Relaxed point defects in Al7ZnRu5 (P-1)

Each is one defect in a periodic cell, named by the atoms that it adds and removes. Nearby atoms may have rearranged, and its site needn't be the most stable one. Unless it was free, the lattice is the bulk crystal's, which may come from another functional.

One Ru vacancy (Al42Ru29Zn6), relaxed in r2SCAN:
77
Lattice="1.3541 -4.8935 -8.6014 0.0054 7.1498 -8.5727 9.4827 6.0257 0.0114" pbc="T T T"
Al 8.662 6.937 -16.229
Ru 6.791 5.64 -15.151
Al 2.18 1.263 -14.775
Ru 9.543 8.72 -14.555
Al 4.848 4.336 -14.338
Zn 9.554 6.008 -13.879
Al 4.625 1.508 -13.571
Al 7.373 7.537 -13.559
Ru 2.768 3.23 -13.217
Al 7.468 4.719 -12.873
Ru 2.651 0.134 -12.543
Ru 5.374 6.147 -12.536
Al 10.244 7.891 -12.172
Zn 8.072 9.418 -11.871
Zn 5.335 3.383 -11.837
Al 3.312 5.047 -11.42
Al 10.069 5.057 -11.415
Ru 5.396 0.684 -11.267
Ru 8.053 6.719 -11.144
Al 3.246 2.102 -10.976
Al 5.933 8.142 -10.99
Ru 1.347 3.767 -10.6
Ru 8.104 3.762 -10.6
Al 3.372 -0.748 -10.266
Al 6.045 5.237 -10.262
Al 8.765 11.276 -10.245
Ru 1.376 0.835 -9.89
Ru 8.148 0.829 -9.896
Ru 4.087 6.861 -9.868
Al 6.232 2.457 -9.517
Al 8.975 8.513 -9.507
Ru 1.391 -2.198 -9.245
Ru 4.094 3.824 -9.236
Ru 6.797 9.836 -9.198
Al 6.185 -0.502 -8.938
Al 2.137 5.505 -8.911
Al 8.926 5.492 -8.912
Al 6.847 7.131 -8.687
Al 4.057 1.134 -8.569
Al 8.701 2.771 -8.253
Al 1.932 2.768 -8.241
Al 4.647 8.788 -8.237
Ru 4.034 -1.573 -7.938
Ru 6.741 4.49 -7.916
Ru 9.463 10.476 -7.907
Al 1.88 -0.211 -7.648
Al 4.613 5.819 -7.638
Ru 6.758 1.428 -7.281
Ru 2.682 7.443 -7.267
Ru 9.438 7.445 -7.256
Al 2.058 -3.005 -6.915
Al 4.792 3.028 -6.902
Al 7.47 9.035 -6.881
Ru 2.747 4.524 -6.563
Ru 9.496 4.509 -6.564
Al 4.895 0.13 -6.19
Al 7.574 6.168 -6.177
Ru 2.773 1.568 -5.993
Al 0.771 3.229 -5.744
Al 7.517 3.236 -5.729
Zn 2.779 -1.149 -5.301
Zn 5.476 4.85 -5.253
Al 0.603 0.389 -4.99
Ru 5.456 2.082 -4.634
Ru 8.189 8.141 -4.602
Al 3.392 3.562 -4.294
Al 10.158 3.582 -4.289
Ru 8.077 5.072 -3.956
Al 3.462 0.726 -3.596
Al 6.195 6.759 -3.57
Zn 1.304 2.271 -3.282
Al 6.035 3.898 -2.841
Ru 1.284 -0.444 -2.601
Al 8.656 7.016 -2.377
Ru 4.047 2.642 -2.013
Al 2.183 1.341 -0.94
Al 9.475 6.019 0.006

One Zn vacancy (Al42Ru30Zn5), relaxed in r2SCAN:
77
Lattice="1.3541 -4.8935 -8.6014 0.0054 7.1498 -8.5727 9.4827 6.0257 0.0114" pbc="T T T"
Al 10.817 8.26 -17.111
Al 8.682 6.903 -16.127
Ru 6.746 5.625 -15.171
Al 2.099 1.193 -14.722
Ru 9.573 8.785 -14.613
Al 4.809 4.343 -14.324
Al 4.669 1.52 -13.588
Al 7.486 7.478 -13.59
Ru 2.756 3.225 -13.234
Al 0.689 4.693 -12.891
Al 7.57 4.778 -12.922
Ru 2.737 0.156 -12.52
Ru 5.401 6.168 -12.529
Al 10.217 7.807 -12.272
Zn 5.42 3.417 -11.891
Zn 8.086 9.396 -11.874
Al 10.055 5.101 -11.562
Al 3.327 5.032 -11.445
Ru 5.382 0.7 -11.167
Ru 8.05 6.739 -11.142
Al 3.241 2.129 -10.998
Al 5.939 8.143 -10.947
Ru 1.341 3.75 -10.635
Ru 8.114 3.785 -10.613
Al 3.348 -0.759 -10.256
Al 8.791 11.28 -10.251
Al 6.069 5.29 -10.229
Ru 1.363 0.835 -9.928
Ru 8.175 0.825 -9.865
Ru 4.064 6.854 -9.893
Al 6.266 2.471 -9.514
Al 8.97 8.498 -9.506
Ru 1.376 -2.174 -9.279
Ru 4.101 3.821 -9.24
Ru 6.815 9.831 -9.194
Al 6.207 -0.513 -8.916
Al 2.129 5.499 -8.938
Al 8.901 5.532 -8.926
Al 4.081 1.134 -8.59
Al 6.786 7.213 -8.482
Al 1.932 2.759 -8.255
Al 8.704 2.792 -8.274
Al 4.609 8.78 -8.239
Ru 9.478 10.48 -7.958
Ru 4.011 -1.56 -7.941
Ru 6.74 4.463 -7.918
Al 1.875 -0.182 -7.677
Al 4.578 5.813 -7.641
Ru 6.768 1.423 -7.271
Ru 2.655 7.422 -7.269
Ru 9.453 7.469 -7.254
Al 2.076 -2.982 -6.946
Al 4.779 3.018 -6.898
Al 7.547 9.191 -6.751
Ru 2.712 4.497 -6.565
Ru 9.502 4.53 -6.581
Al 4.903 0.153 -6.175
Al 7.612 6.149 -6.161
Ru 2.769 1.576 -5.976
Ru 5.487 7.582 -5.987
Al 7.541 3.228 -5.743
Al 0.648 3.319 -5.701
Zn 2.768 -1.134 -5.307
Zn 5.488 4.881 -5.276
Al 0.605 0.387 -5.001
Ru 5.499 2.104 -4.617
Ru 8.175 8.051 -4.588
Al 3.411 3.564 -4.296
Ru 8.08 5.009 -3.941
Al 3.488 0.737 -3.609
Al 6.188 6.745 -3.568
Zn 1.29 2.282 -3.307
Al 6.026 3.912 -2.81
Ru 1.309 -0.445 -2.649
Al 8.666 6.999 -2.359
Ru 4.04 2.642 -2.004
Al 2.149 1.331 -0.936

One Al vacancy (Al41Ru30Zn6), relaxed in r2SCAN:
77
Lattice="1.3541 -4.8935 -8.6014 0.0054 7.1498 -8.5727 9.4827 6.0257 0.0114" pbc="T T T"
Al 8.657 6.942 -16.237
Ru 6.805 5.609 -15.154
Al 2.206 1.254 -14.785
Ru 9.565 8.701 -14.579
Al 4.818 4.372 -14.306
Zn 9.524 5.952 -13.928
Al 7.377 7.528 -13.578
Al 4.649 1.524 -13.545
Ru 2.744 3.239 -13.206
Al 7.448 4.704 -12.869
Ru 2.67 0.144 -12.543
Ru 5.382 6.164 -12.495
Al 10.248 7.884 -12.192
Zn 5.372 3.457 -11.809
Zn 8.054 9.412 -11.83
Al 3.269 5.04 -11.414
Al 10.079 5.037 -11.432
Ru 8.115 6.705 -11.29
Ru 5.332 0.707 -11.159
Al 3.208 2.129 -10.964
Al 5.99 8.1 -10.826
Ru 1.289 3.758 -10.586
Ru 8.091 3.799 -10.583
Al 3.34 -0.759 -10.251
Al 8.768 11.306 -10.255
Al 6.137 5.427 -10.099
Ru 1.343 0.831 -9.903
Ru 8.136 0.86 -9.902
Ru 4.023 6.849 -9.9
Al 6.24 2.467 -9.501
Al 8.83 8.412 -9.462
Ru 1.372 -2.194 -9.255
Ru 6.812 9.948 -9.259
Ru 4.097 3.828 -9.23
Al 6.184 -0.515 -8.913
Al 2.127 5.501 -8.887
Al 8.787 5.597 -8.889
Al 4.061 1.125 -8.569
Al 1.932 2.775 -8.26
Al 8.708 2.774 -8.252
Al 4.755 8.705 -8.247
Ru 4.037 -1.573 -7.922
Ru 6.73 4.354 -7.877
Ru 9.445 10.474 -7.905
Al 1.876 -0.225 -7.673
Al 4.713 5.89 -7.674
Ru 6.755 1.399 -7.263
Ru 2.717 7.445 -7.245
Ru 9.52 7.453 -7.236
Al 7.406 8.875 -7.037
Al 2.069 -3.007 -6.925
Al 4.775 2.996 -6.881
Ru 2.77 4.519 -6.561
Ru 9.494 4.511 -6.566
Al 7.552 6.202 -6.31
Al 4.908 0.117 -6.158
Ru 2.797 1.551 -5.974
Ru 5.427 7.597 -5.846
Al 0.791 3.236 -5.733
Al 7.546 3.208 -5.716
Zn 2.748 -1.138 -5.29
Zn 5.488 4.89 -5.306
Al 0.563 0.387 -4.985
Ru 5.49 2.091 -4.586
Ru 8.161 8.138 -4.641
Al 3.403 3.57 -4.279
Al 10.134 3.583 -4.284
Ru 8.047 5.061 -3.977
Al 3.492 0.74 -3.589
Al 6.165 6.774 -3.558
Zn 1.307 2.265 -3.285
Al 5.991 3.944 -2.847
Ru 1.258 -0.425 -2.6
Al 8.629 7.035 -2.405
Ru 4.044 2.641 -1.997
Al 2.178 1.351 -0.901
Al 9.476 6.027 0.006
